Relaxed structures from a DFT study of these cases:
- the reaction O-H* + MoO2Cl2 → O-MoO2Cl* + HCl on wurtzite CoO(0001) with 5.7 bridging OH per nm² (a model of cobalt's native oxide)
- the reaction MoO2Cl2 → MoO2Cl* + Cl* on wurtzite CoO(0001) with 5.7 bridging OH per nm² (a model of cobalt's native oxide)
- MoO2Cl2 adsorbed on wurtzite CoO(0001) with 5.7 bridging OH per nm² (a model of cobalt's native oxide)

They can include metastable forms and reference structures, such as a clean host or a free molecule. Learned potentials proposed many of the starting structures, and made any amorphous part.

A slab (Co48H16O56, net moment 2 μB), relaxed in r2SCAN+rVV10 with the first 40 atoms held:
120
Lattice="12.7368 0 0 -6.3684 11.0304 0 0 0 27.5" pbc="T T F"
H 1.754 0.906 6.001
H 8.122 0.905 6.001
H 0.161 3.662 6
H 6.529 3.664 6.001
H -1.429 6.42 6.001
H 4.937 6.42 6.001
H -3.023 9.176 6.001
H 3.343 9.178 6.001
O 1.616 0.842 6.953
O 7.983 0.842 6.953
O 4.662 0.851 7.036
O 11.029 0.853 7.035
O 0.023 3.598 6.952
O 3.07 3.609 7.035
O 6.391 3.6 6.953
O 9.437 3.61 7.036
O -1.568 6.356 6.953
O 1.477 6.366 7.036
O 4.799 6.357 6.953
O 7.845 6.368 7.035
O -3.161 9.113 6.953
O -0.115 9.124 7.035
O 3.206 9.114 6.953
O 6.253 9.126 7.036
Co -0.131 1.685 7.573
Co 6.238 1.686 7.574
Co -1.722 4.443 7.574
Co 4.645 4.444 7.574
Co -3.314 7.199 7.574
Co 3.053 7.201 7.574
Co -4.906 9.958 7.574
Co 1.46 9.959 7.574
Co 3.228 1.888 7.74
Co 9.595 1.89 7.74
Co 1.635 4.645 7.739
Co 8.002 4.647 7.74
Co 0.044 7.403 7.741
Co 6.411 7.405 7.74
Co -1.55 10.16 7.74
Co 4.818 10.162 7.739
O 6.326 1.811 9.543
O -0.081 1.882 9.514
O 4.758 4.547 9.511
O -1.657 4.657 9.5
O 3.178 7.316 9.523
O -3.279 7.363 9.522
O -4.88 10.163 9.521
O 1.535 10.145 9.554
O 3.187 1.775 9.669
O 9.484 1.821 9.684
O 1.621 4.582 9.674
O 7.964 4.635 9.716
O 0.058 7.316 9.702
O 6.337 7.409 9.712
O -1.573 9.986 9.674
O 4.757 10.168 9.693
Co -0.066 3.731 10.134
Co -3.302 9.215 10.14
Co 3.131 9.178 10.122
Co 1.497 0.966 10.213
Co 6.334 3.647 10.184
Co 4.747 6.369 10.196
Co -1.659 6.489 10.155
Co 4.769 0.823 10.257
Co 7.874 0.918 10.324
Co 3.203 3.627 10.312
Co 9.585 3.671 10.309
Co 11.121 0.99 10.376
Co 1.649 6.402 10.389
Co 7.922 6.499 10.393
Co 0.043 9.15 10.388
Co 6.337 9.264 10.4
O -0.108 3.828 12.039
O 3.199 9.027 12.035
O 1.467 1.085 12.124
O 6.427 3.612 12.131
O 4.868 6.115 12.105
O -1.702 6.619 12.069
O -3.429 9.245 12.053
O 4.794 0.573 12.186
O 3.178 3.537 12.227
O 11.035 1.125 12.342
O 9.738 3.861 12.31
O 7.732 0.874 12.353
O 1.737 6.318 12.377
O 7.86 6.501 12.419
O 0.144 9.089 12.388
O 6.281 9.336 12.401
Co 7.992 4.546 12.548
Co 9.157 2.081 12.613
Co -0.063 2.05 12.844
Co 3.393 7.251 12.757
Co 6.169 7.412 12.848
Co -1.667 9.789 12.827
Co 4.582 10.268 12.822
Co 1.59 4.399 12.899
Co -1.468 4.869 12.899
Co 0.046 7.204 12.874
Co -3.246 7.49 12.858
Co 1.758 10.062 12.906
Co -4.817 10.333 12.872
Co 3.258 1.658 13
Co 6.098 1.757 12.969
Co 4.814 4.33 12.974
O 4.902 2.596 14
O 0.921 3.099 14.247
O -2.254 8.528 14.237
O 2.587 0.238 14.27
O -0.553 5.942 14.283
O 4.719 7.539 14.275
O 3.2 10.294 14.259
O 4.094 5.086 14.748
H -1.652 8.03 14.802
H 4.57 8.345 14.785
H -3.211 10.733 14.833
H 9.537 0.021 14.853
H 1.478 2.636 14.882
H 0.039 5.479 14.886
H 4.407 6.022 14.894
H 4.393 4.482 15.437

A slab (Co48H16O56), relaxed in r2SCAN+rVV10 with the first 40 atoms held:
120
Lattice="12.7368 0 0 -6.3684 11.0304 0 0 0 27.5" pbc="T T F"
H 1.754 0.906 6.001
H 8.122 0.905 6.001
H 0.161 3.662 6
H 6.529 3.664 6.001
H -1.429 6.42 6.001
H 4.937 6.42 6.001
H -3.023 9.176 6.001
H 3.343 9.178 6.001
O 1.616 0.842 6.953
O 7.983 0.842 6.953
O 4.662 0.851 7.036
O 11.029 0.853 7.035
O 0.023 3.598 6.952
O 3.07 3.609 7.035
O 6.391 3.6 6.953
O 9.437 3.61 7.036
O -1.568 6.356 6.953
O 1.477 6.366 7.036
O 4.799 6.357 6.953
O 7.845 6.368 7.035
O -3.161 9.113 6.953
O -0.115 9.124 7.035
O 3.206 9.114 6.953
O 6.253 9.126 7.036
Co -0.131 1.685 7.573
Co 6.238 1.686 7.574
Co -1.722 4.443 7.574
Co 4.645 4.444 7.574
Co -3.314 7.199 7.574
Co 3.053 7.201 7.574
Co -4.906 9.958 7.574
Co 1.46 9.959 7.574
Co 3.228 1.888 7.74
Co 9.595 1.89 7.74
Co 1.635 4.645 7.739
Co 8.002 4.647 7.74
Co 0.044 7.403 7.741
Co 6.411 7.405 7.74
Co -1.55 10.16 7.74
Co 4.818 10.162 7.739
O 6.303 1.818 9.523
O -0.078 1.864 9.508
O -1.662 4.625 9.522
O 4.72 4.577 9.52
O -3.243 7.378 9.516
O 3.173 7.357 9.505
O -4.847 10.139 9.503
O 1.548 10.1 9.52
O 3.228 1.84 9.703
O 9.554 1.88 9.703
O 1.637 4.572 9.695
O 7.974 4.634 9.703
O 0.035 7.338 9.706
O 6.406 7.391 9.698
O -1.547 10.113 9.71
O 4.797 10.155 9.697
Co 7.917 0.922 10.134
Co 1.538 0.956 10.109
Co -0.054 3.706 10.126
Co 6.334 3.673 10.125
Co 4.772 6.428 10.12
Co -3.246 9.231 10.115
Co 3.164 9.202 10.131
Co -1.657 6.465 10.153
Co 1.65 6.418 10.33
Co 4.784 0.919 10.429
Co 11.137 0.962 10.401
Co 3.208 3.664 10.434
Co 9.55 3.717 10.413
Co 7.977 6.473 10.418
Co 0.032 9.182 10.381
Co 6.376 9.232 10.401
O 1.458 0.958 12.011
O 6.338 3.594 12.046
O -0.091 3.722 12.046
O 4.791 6.358 12.039
O -3.326 9.261 12.029
O 7.892 0.834 12.056
O -1.691 6.504 12.097
O 3.157 9.119 12.051
O 1.722 6.365 12.306
O 4.756 0.852 12.435
O 11.098 0.943 12.374
O 3.216 3.62 12.42
O 9.546 3.704 12.395
O 7.988 6.462 12.393
O 0.052 9.099 12.397
O 6.349 9.211 12.366
Co -0.027 1.926 12.746
Co 6.392 1.82 12.768
Co 4.843 4.584 12.759
Co -1.581 4.687 12.765
Co 0.011 7.189 12.797
Co 3.31 7.351 12.758
Co -3.183 7.506 12.846
Co 1.666 10.099 12.774
Co -4.811 10.234 12.823
Co -1.68 9.971 12.873
Co 9.388 1.793 13.028
Co 1.498 4.521 13.032
Co 7.817 4.556 13.027
Co 6.261 7.318 13.027
Co 4.646 10.074 13.028
Co 2.993 1.723 13.088
O 7.762 2.645 14.095
O 1.276 2.743 14.076
O 6.2 5.412 14.096
O -0.175 5.558 14.069
O 4.623 8.173 14.106
O 3 10.922 14.106
O -2.234 8.611 14.249
O 2.518 0.147 14.272
H -1.6 8.209 14.85
H -3.252 10.615 14.778
H 1.304 2.529 15.011
H 7.664 2.582 15.048
H 6.106 5.34 15.049
H -0.221 5.527 15.027
H 4.517 8.098 15.056
H 2.898 10.864 15.058

A slab (ClCo48H15MoO58), relaxed in r2SCAN+rVV10 with the first 40 atoms held:
123
Lattice="12.7368 0 0 -6.3684 11.0304 0 0 0 27.5" pbc="T T F"
H 1.754 0.906 6.001
H 8.122 0.905 6.001
H 0.161 3.662 6
H 6.529 3.664 6.001
H -1.429 6.42 6.001
H 4.937 6.42 6.001
H -3.023 9.176 6.001
H 3.343 9.178 6.001
O 1.616 0.842 6.953
O 7.983 0.842 6.953
O 4.662 0.851 7.036
O 11.029 0.853 7.035
O 0.023 3.598 6.952
O 3.07 3.609 7.035
O 6.391 3.6 6.953
O 9.437 3.61 7.036
O -1.568 6.356 6.953
O 1.477 6.366 7.036
O 4.799 6.357 6.953
O 7.845 6.368 7.035
O -3.161 9.113 6.953
O -0.115 9.124 7.035
O 3.206 9.114 6.953
O 6.253 9.126 7.036
Co -0.131 1.685 7.573
Co 6.238 1.686 7.574
Co -1.722 4.443 7.574
Co 4.645 4.444 7.574
Co -3.314 7.199 7.574
Co 3.053 7.201 7.574
Co -4.906 9.958 7.574
Co 1.46 9.959 7.574
Co 3.228 1.888 7.74
Co 9.595 1.89 7.74
Co 1.635 4.645 7.739
Co 8.002 4.647 7.74
Co 0.044 7.403 7.741
Co 6.411 7.405 7.74
Co -1.55 10.16 7.74
Co 4.818 10.162 7.739
O -0.051 1.813 9.528
O 6.312 1.838 9.51
O -1.654 4.61 9.532
O 4.702 4.575 9.519
O -3.247 7.367 9.525
O 3.176 7.394 9.498
O -4.859 10.145 9.518
O 1.542 10.093 9.521
O 3.193 1.841 9.722
O 9.566 1.881 9.693
O 1.598 4.583 9.69
O 7.98 4.622 9.706
O -0.006 7.342 9.698
O 6.402 7.361 9.686
O -1.559 10.095 9.701
O 4.774 10.147 9.681
Co 7.929 0.926 10.112
Co -0.066 3.657 10.127
Co 6.327 3.687 10.132
Co 4.753 6.433 10.118
Co -3.261 9.22 10.112
Co 1.532 0.925 10.235
Co -1.671 6.445 10.184
Co 3.156 9.222 10.196
Co 1.642 6.454 10.264
Co 4.793 0.914 10.357
Co 11.13 0.936 10.414
Co 3.18 3.687 10.401
Co 9.551 3.703 10.428
Co 7.967 6.457 10.427
Co 0.029 9.181 10.378
Co 6.338 9.21 10.364
O 7.885 0.856 12.018
O 6.295 3.616 12.047
O 4.741 6.355 12.026
O -3.326 9.274 12.034
O -0.045 3.606 12.061
O -1.693 6.473 12.14
O 3.164 9.182 12.112
O 1.576 0.932 12.191
O 1.707 6.459 12.228
O 6.26 9.132 12.295
O 4.83 0.808 12.356
O 11.067 0.922 12.351
O 3.121 3.696 12.418
O 9.566 3.703 12.408
O 7.988 6.452 12.402
O 0.043 9.097 12.394
Co -0.06 1.827 12.845
Co 6.425 1.847 12.77
Co -1.535 4.635 12.764
Co 1.448 4.609 12.834
Co 4.811 4.608 12.784
Co 0.005 7.197 12.817
Co 3.297 7.398 12.772
Co -3.19 7.499 12.844
Co -1.664 9.955 12.845
Co -4.921 10.092 12.78
Co 1.633 10.138 12.793
Co 3.221 1.789 12.872
Co 7.817 4.553 13.047
Co 6.229 7.287 13.039
Co 9.391 1.787 13.056
Co 4.634 10.078 13.247
O -0.058 5.482 14.024
O 7.74 2.683 14.082
O 6.176 5.399 14.092
O 4.612 8.079 14.129
O 2.841 11.018 14.109
O -2.283 8.663 14.265
O 0.554 2.303 14.635
O -4.436 10.196 14.717
O 3.182 1.565 14.803
H -3.553 9.766 14.807
H 7.649 2.605 15.035
H -0.035 5.302 14.968
H 6.072 5.374 15.047
H -1.717 8.335 14.969
H 4.574 8.107 15.088
H 2.918 10.981 15.065
Mo 1.58 1.025 15.378
Cl 5.605 10.796 15.38
O 1.624 1.179 17.056

A slab (ClCo48H15MoO58), relaxed in r2SCAN+rVV10 with the first 40 atoms held:
123
Lattice="12.7368 0 0 -6.3684 11.0304 0 0 0 27.5" pbc="T T F"
H 1.754 0.906 6.001
H 8.122 0.905 6.001
H 0.161 3.662 6
H 6.529 3.664 6.001
H -1.429 6.42 6.001
H 4.937 6.42 6.001
H -3.023 9.176 6.001
H 3.343 9.178 6.001
O 1.616 0.842 6.953
O 7.983 0.842 6.953
O 4.662 0.851 7.036
O 11.029 0.853 7.035
O 0.023 3.598 6.952
O 3.07 3.609 7.035
O 6.391 3.6 6.953
O 9.437 3.61 7.036
O -1.568 6.356 6.953
O 1.477 6.366 7.036
O 4.799 6.357 6.953
O 7.845 6.368 7.035
O -3.161 9.113 6.953
O -0.115 9.124 7.035
O 3.206 9.114 6.953
O 6.253 9.126 7.036
Co -0.131 1.685 7.573
Co 6.238 1.686 7.574
Co -1.722 4.443 7.574
Co 4.645 4.444 7.574
Co -3.314 7.199 7.574
Co 3.053 7.201 7.574
Co -4.906 9.958 7.574
Co 1.46 9.959 7.574
Co 3.228 1.888 7.74
Co 9.595 1.89 7.74
Co 1.635 4.645 7.739
Co 8.002 4.647 7.74
Co 0.044 7.403 7.741
Co 6.411 7.405 7.74
Co -1.55 10.16 7.74
Co 4.818 10.162 7.739
O 6.325 1.839 9.507
O -0.056 1.854 9.536
O -1.641 4.613 9.534
O 4.768 4.607 9.5
O 3.126 7.317 9.519
O -3.256 7.402 9.518
O 1.521 10.083 9.52
O -4.877 10.185 9.527
O 3.209 1.811 9.708
O 9.527 1.896 9.68
O 1.576 4.568 9.697
O 7.993 4.646 9.702
O 0.026 7.315 9.706
O 6.402 7.395 9.693
O -1.565 10.053 9.695
O 4.753 10.105 9.675
Co 7.92 0.907 10.129
Co 6.363 3.684 10.136
Co 4.761 6.455 10.125
Co -3.289 9.245 10.143
Co 3.123 9.166 10.141
Co 1.52 0.963 10.247
Co -0.082 3.681 10.23
Co -1.676 6.463 10.158
Co 4.816 0.876 10.317
Co 11.103 0.932 10.307
Co 3.217 3.693 10.281
Co 9.561 3.721 10.428
Co 1.613 6.401 10.389
Co 7.972 6.481 10.422
Co 0.02 9.147 10.397
Co 6.346 9.233 10.392
O 7.917 0.803 12.037
O 4.77 6.39 12.039
O 6.361 3.588 12.051
O -1.778 6.53 12.083
O 3.108 9.076 12.055
O -3.395 9.376 12.064
O 11.021 0.872 12.234
O 1.586 1.117 12.215
O -0.097 3.659 12.185
O 3.291 3.685 12.248
O 4.924 0.736 12.301
O 9.568 3.695 12.396
O 1.66 6.309 12.39
O 7.958 6.476 12.39
O 0.042 9.036 12.407
O 6.305 9.221 12.351
Co 3.37 1.807 12.721
Co -0.15 1.838 12.801
Co 6.471 1.819 12.787
Co 4.897 4.629 12.756
Co 3.263 7.324 12.791
Co -3.246 7.565 12.831
Co 1.634 10.075 12.789
Co 1.587 4.412 12.908
Co -1.604 4.73 12.867
Co -0.067 7.132 12.893
Co -1.665 9.914 12.871
Co -4.916 10.283 12.854
Co 9.4 1.77 13.029
Co 7.845 4.557 13.041
Co 6.241 7.329 13.049
Co 4.591 10.05 13.043
O 7.79 2.651 14.1
O 6.214 5.422 14.101
O 4.594 8.164 14.111
O 2.957 10.914 14.091
O -0.623 5.786 14.236
O -2.36 8.674 14.26
O 1.51 3.393 14.584
O 3.662 1.76 14.673
O -4.495 10.816 14.75
H -0.047 5.348 14.872
H -1.794 8.234 14.903
Cl -0.54 1.303 15.05
H 6.089 5.326 15.049
H -3.691 10.319 14.979
H 7.691 2.571 15.052
H 4.518 8.13 15.067
H 2.94 10.885 15.051
Mo 1.988 1.8 15.272
O 2.095 1.927 16.949

A slab (Co48H16O56), relaxed in r2SCAN+rVV10 with the first 40 atoms held:
120
Lattice="12.7368 0 0 -6.3684 11.0304 0 0 0 27.5" pbc="T T F"
H 1.754 0.906 6
H 8.122 0.905 6.001
H 0.161 3.662 6
H 6.529 3.664 6.001
H -1.429 6.42 6.001
H 4.937 6.42 6
H -3.023 9.176 6.001
H 3.343 9.177 6.001
O 1.616 0.841 6.953
O 7.983 0.842 6.953
O 4.662 0.851 7.036
O 11.029 0.853 7.035
O 0.023 3.599 6.952
O 3.07 3.609 7.035
O 6.391 3.6 6.953
O 9.437 3.61 7.036
O -1.568 6.356 6.953
O 1.477 6.366 7.035
O 4.799 6.357 6.953
O 7.845 6.368 7.035
O -3.161 9.113 6.953
O -0.115 9.124 7.035
O 3.206 9.114 6.953
O 6.253 9.125 7.036
Co -0.131 1.685 7.573
Co 6.237 1.686 7.574
Co -1.722 4.443 7.574
Co 4.645 4.444 7.574
Co -3.314 7.199 7.574
Co 3.053 7.201 7.574
Co -4.906 9.958 7.574
Co 1.461 9.959 7.574
Co 3.227 1.888 7.74
Co 9.595 1.89 7.74
Co 1.635 4.645 7.739
Co 8.002 4.647 7.74
Co 0.044 7.403 7.741
Co 6.411 7.405 7.739
Co -1.549 10.16 7.74
Co 4.818 10.162 7.739
O -0.066 1.834 9.521
O 6.337 1.819 9.529
O -1.59 4.647 9.489
O 4.713 4.56 9.506
O -3.26 7.334 9.533
O 3.151 7.33 9.512
O -4.829 10.1 9.52
O 1.56 10.096 9.522
O 3.218 1.812 9.697
O 9.542 1.857 9.693
O 1.609 4.631 9.687
O 7.957 4.638 9.697
O 0.054 7.39 9.702
O 6.409 7.394 9.715
O -1.563 10.123 9.708
O 4.79 10.159 9.709
Co 1.546 0.921 10.129
Co -0.027 3.686 10.132
Co 6.323 3.666 10.127
Co 4.757 6.414 10.082
Co -1.611 6.485 10.128
Co -3.218 9.192 10.137
Co 3.154 9.174 10.135
Co 7.919 0.894 10.201
Co 3.164 3.661 10.346
Co 9.591 3.73 10.27
Co 4.809 0.927 10.439
Co 11.126 0.972 10.41
Co 1.617 6.457 10.419
Co 0.026 9.22 10.423
Co 6.366 9.238 10.402
Co 7.961 6.452 10.452
O -0.025 3.625 12.047
O 4.842 6.26 11.994
O -1.605 6.463 12.047
O 3.228 8.982 12.047
O 7.952 0.738 12.121
O 1.5 0.847 12.05
O 6.274 3.67 12.054
O -3.25 9.128 12.061
O 9.689 3.799 12.207
O 3.079 3.595 12.302
O 4.842 0.939 12.414
O 11.049 1.021 12.416
O 1.638 6.428 12.391
O 0.049 9.205 12.4
O 6.296 9.256 12.42
O 7.913 6.387 12.498
Co 4.702 4.49 12.719
Co -1.469 4.697 12.74
Co 0.022 1.859 12.774
Co 3.348 7.219 12.794
Co -3.141 7.36 12.79
Co -4.74 10.12 12.778
Co 6.509 1.9 12.866
Co 9.33 1.97 12.895
Co 7.913 4.4 12.879
Co 6.232 7.34 12.856
Co 1.753 10.006 12.863
Co 4.589 10.155 12.883
Co 3.048 1.738 13.011
Co 1.456 4.526 13.043
Co -0.075 7.332 13.05
Co -1.691 10.06 13.024
O 7.896 2.767 13.926
O 1.4 2.623 14.108
O -0.135 5.452 14.108
O -1.763 8.182 14.1
O -3.361 10.909 14.085
O 4.761 7.364 14.297
O 3.166 10.221 14.285
O 4.983 4.815 14.752
H 4.964 5.818 14.815
H 4.634 8.103 14.903
H 3.105 10.953 14.906
H 5.848 4.502 15.047
H -3.458 10.919 15.04
H 1.295 2.582 15.061
H -0.284 5.39 15.054
H -1.866 8.187 15.055

A slab (Cl2Co48H16MoO58), relaxed in r2SCAN+rVV10 with the first 40 atoms held:
125
Lattice="12.7368 0 0 -6.3684 11.0304 0 0 0 27.5" pbc="T T F"
H 1.754 0.906 6
H 8.122 0.905 6.001
H 0.161 3.662 6
H 6.529 3.664 6.001
H -1.429 6.42 6.001
H 4.937 6.42 6
H -3.023 9.176 6.001
H 3.343 9.178 6.001
O 1.616 0.842 6.953
O 7.983 0.842 6.953
O 4.662 0.851 7.036
O 11.029 0.853 7.035
O 0.023 3.598 6.952
O 3.07 3.609 7.035
O 6.391 3.6 6.953
O 9.437 3.61 7.036
O -1.568 6.356 6.953
O 1.477 6.366 7.036
O 4.799 6.357 6.953
O 7.845 6.368 7.035
O -3.161 9.113 6.953
O -0.115 9.124 7.035
O 3.206 9.114 6.953
O 6.253 9.126 7.036
Co -0.131 1.685 7.573
Co 6.238 1.686 7.574
Co -1.722 4.443 7.574
Co 4.645 4.444 7.574
Co -3.314 7.199 7.574
Co 3.053 7.201 7.574
Co -4.906 9.958 7.574
Co 1.46 9.959 7.574
Co 3.228 1.888 7.74
Co 9.595 1.89 7.74
Co 1.635 4.645 7.739
Co 8.002 4.647 7.74
Co 0.044 7.403 7.741
Co 6.411 7.405 7.739
Co -1.55 10.16 7.74
Co 4.818 10.162 7.739
O -0.051 1.864 9.511
O 4.763 4.502 9.536
O -1.626 4.641 9.505
O -3.241 7.342 9.514
O 3.129 7.315 9.51
O -4.822 10.078 9.53
O 1.549 10.135 9.524
O 6.33 1.826 9.561
O 3.174 1.822 9.678
O 9.532 1.847 9.703
O 1.619 4.608 9.693
O 7.932 4.608 9.701
O 0.024 7.366 9.697
O 6.297 7.412 9.674
O -1.595 10.078 9.694
O 4.771 10.148 9.692
Co 1.528 0.903 10.136
Co 4.713 6.366 10.104
Co 3.132 9.168 10.107
Co -0.043 3.712 10.157
Co -1.637 6.474 10.195
Co -3.233 9.161 10.216
Co 4.753 0.894 10.342
Co 7.91 0.905 10.251
Co 11.152 0.962 10.343
Co 6.34 3.638 10.284
Co 9.573 3.72 10.287
Co 7.905 6.49 10.282
Co 3.177 3.654 10.381
Co 1.592 6.44 10.411
Co 0.017 9.206 10.392
Co 6.351 9.239 10.39
O 4.789 6.174 12.014
O 3.189 8.99 12.011
O 1.48 0.835 12.05
O -0.094 3.674 12.068
O -1.662 6.459 12.104
O -3.252 9.079 12.141
O 7.962 0.864 12.225
O 7.798 6.587 12.227
O 4.685 0.864 12.295
O 11.137 0.965 12.338
O 3.131 3.593 12.337
O 6.508 3.626 12.291
O 9.594 3.727 12.258
O 0.075 9.234 12.338
O 1.606 6.411 12.378
O 6.283 9.267 12.393
Co 6.315 1.745 12.757
Co 0.041 1.905 12.764
Co 4.801 4.415 12.787
Co 8.033 4.745 12.806
Co 3.303 7.219 12.762
Co 6.142 7.366 12.821
Co -4.746 10.108 12.79
Co 9.514 1.892 12.853
Co -1.555 4.699 12.888
Co 1.747 10.032 12.865
Co 4.588 10.121 12.86
Co 3.006 1.727 13.041
Co -3.198 7.332 12.985
Co -0.101 7.326 13.025
Co -1.7 10.014 13.047
Co 1.456 4.529 13.055
O 1.388 2.644 14.103
O -0.123 5.411 14.14
O -1.565 8.269 14.145
O -3.403 10.919 14.091
O 4.688 7.416 14.251
O 3.188 10.156 14.258
O 6.321 1.554 14.722
Cl 9.116 5.673 14.71
O 9.08 2.135 14.76
O 4.825 4.885 14.788
H 4.811 5.889 14.816
H 4.537 8.167 14.837
H 3.167 10.785 14.986
H -3.467 10.894 15.049
H 1.259 2.629 15.054
H -0.283 5.449 15.086
H -1.718 8.168 15.088
H 5.521 4.575 15.383
Mo 7.675 1.89 15.791
O 7.961 0.549 16.787
Cl 7.136 3.735 17.043

A slab (Cl2Co48H16MoO58), relaxed in r2SCAN+rVV10 with the first 40 atoms held:
125
Lattice="12.7368 0 0 -6.3684 11.0304 0 0 0 27.5" pbc="T T F"
H 1.754 0.906 6
H 8.122 0.905 6.001
H 0.161 3.662 6
H 6.529 3.664 6.001
H -1.429 6.42 6.001
H 4.937 6.42 6
H -3.023 9.176 6.001
H 3.343 9.177 6.001
O 1.616 0.841 6.953
O 7.983 0.842 6.953
O 4.662 0.851 7.036
O 11.029 0.853 7.035
O 0.023 3.599 6.952
O 3.07 3.609 7.035
O 6.391 3.6 6.953
O 9.437 3.61 7.036
O -1.568 6.356 6.953
O 1.477 6.366 7.035
O 4.799 6.357 6.953
O 7.845 6.368 7.035
O -3.161 9.113 6.953
O -0.115 9.124 7.035
O 3.206 9.114 6.953
O 6.253 9.125 7.036
Co -0.131 1.685 7.573
Co 6.237 1.686 7.574
Co -1.722 4.443 7.574
Co 4.645 4.444 7.574
Co -3.314 7.199 7.574
Co 3.053 7.201 7.574
Co -4.906 9.958 7.574
Co 1.461 9.959 7.574
Co 3.227 1.888 7.74
Co 9.595 1.89 7.74
Co 1.635 4.645 7.739
Co 8.002 4.647 7.74
Co 0.044 7.403 7.741
Co 6.411 7.405 7.739
Co -1.549 10.16 7.74
Co 4.818 10.162 7.739
O -0.038 1.89 9.516
O 4.715 4.528 9.519
O -1.661 4.604 9.525
O -3.201 7.34 9.525
O 3.182 7.327 9.487
O -4.822 10.105 9.519
O 1.533 10.109 9.533
O 6.333 1.821 9.551
O 3.213 1.803 9.685
O 9.521 1.827 9.706
O 1.561 4.581 9.68
O 7.898 4.647 9.702
O 0.001 7.37 9.698
O 6.372 7.413 9.691
O -1.543 10.11 9.701
O 4.8 10.143 9.685
Co 1.541 0.928 10.138
Co 4.761 6.386 10.098
Co -3.204 9.201 10.133
Co 3.148 9.178 10.077
Co 6.296 3.644 10.219
Co -0.08 3.71 10.237
Co -1.616 6.432 10.228
Co 7.891 0.884 10.255
Co 11.167 0.96 10.319
Co 3.14 3.649 10.345
Co 9.509 3.704 10.28
Co 1.612 6.442 10.317
Co 4.786 0.906 10.418
Co 7.96 6.509 10.354
Co 0.02 9.19 10.449
Co 6.375 9.244 10.399
O 4.902 6.193 11.997
O 3.217 8.996 11.972
O -3.218 9.161 12.048
O 1.501 0.872 12.052
O 7.934 0.822 12.227
O 6.361 3.616 12.191
O -0.153 3.716 12.178
O -1.593 6.361 12.163
O 1.706 6.433 12.225
O 11.203 0.946 12.3
O 3.054 3.58 12.287
O 9.399 3.689 12.255
O 7.922 6.603 12.35
O 4.784 0.898 12.387
O 0.061 9.185 12.421
O 6.325 9.267 12.404
Co 4.7 4.434 12.739
Co 3.366 7.221 12.699
Co 9.53 1.801 12.767
Co 0.063 1.922 12.824
Co 7.842 4.716 12.765
Co -3.09 7.414 12.811
Co -4.718 10.141 12.773
Co 6.389 1.798 12.927
Co -1.694 4.609 12.91
Co 6.201 7.381 12.882
Co 1.768 9.989 12.87
Co 4.605 10.106 12.851
Co 3.022 1.752 13.055
Co 1.448 4.597 13.066
Co 0.001 7.254 13.079
Co -1.679 10.033 13.075
O 1.414 2.642 14.14
O -1.763 8.196 14.109
O -3.368 10.92 14.096
O 4.684 7.405 14.236
O 3.21 10.099 14.25
O 0.511 5.814 14.332
O 9.559 1.748 14.734
O 6.911 2.296 14.748
O 4.416 4.834 14.738
H 4.514 5.83 14.779
H 4.492 8.15 14.818
H 3.198 10.877 14.825
H -0.057 5.51 15.046
H -3.484 10.91 15.049
H 1.273 2.658 15.09
Cl 7.509 5.202 15.081
H -1.84 8.114 15.063
Cl -2.187 4.438 15.194
H 5.154 4.487 15.258
Mo 8.429 2.925 15.437
O 8.384 2.697 17.104
